Hexagonal K5TeCl3 from first principles

The formula and the starting structure were drawn at random, so another structure may well be more stable.

How was it computed?
We optimised the atoms and lattice with plane-wave LDA in GPAW, keeping the symmetry. We then ran the hybrid HSE06 (VASP) and PBEsol (Quantum ESPRESSO) on the result. For comparison we relaxed it with the machine-learned potential PET-OMAD-S.

Computing times, on virtual CPUs of a shared server
Method | k-points | One run
LDA (GPAW) | 3×3×5 | 2 min on 2 CPUs
PBEsol (Quantum ESPRESSO) | 3×3×5 | not given
HSE06 (VASP) | 2×2×3 | not given
PET-OMAD-S | n/a | under 1 s on 1 CPU
One run is the wall time to compute the 9-atom cell from scratch, at fixed geometry with those k-points, plus any analysis of its bands, orbitals and charges, which differs between methods.

A machine-learned potential finds that this structure, once disturbed, distorts and gains at least 102 meV per atom. Spin-orbit coupling is left out of the properties listed below, though the crystal holds Te.

Where are the atoms?
The crystal is hexagonal (P-62m). Its primitive cell in fractional coordinates:
a, b, c = 9.825, 9.825, 4.558 Å; α, β, γ = 90°, 90°, 120°
Cl 0 0.5488 0
Cl 0.4512 0.4512 0
Cl 0.5488 0 0
K 0.2397 0.2397 0.5
K 0.6667 0.3333 0
K 0.3333 0.6667 0
K 0.7603 0 0.5
K 0 0.7603 0.5
Te 0 0 0

What is known of its stability?
At 0 K, PET-OMAD-S finds it unstable, with imaginary vibration at the zone centre (down to 86i cm⁻¹).

What does the calculation predict?
Property | Method and value
Band gap (eV) | LDA gives 0.37, HSE06 gives 1.27, PBEsol gives 0.62
Formation energy (eV/atom) | LDA gives −1.512, PET-OMAD-S gives −1.443
Volume per atom (Å³) | LDA gives 42.33, PET-OMAD-S gives 45.50
Harmonic-mean electron mass (m_e) | LDA gives 0.403

In LDA the gap is direct; the valence edge is mainly Te p; the conduction edge is mainly K s and Cl s.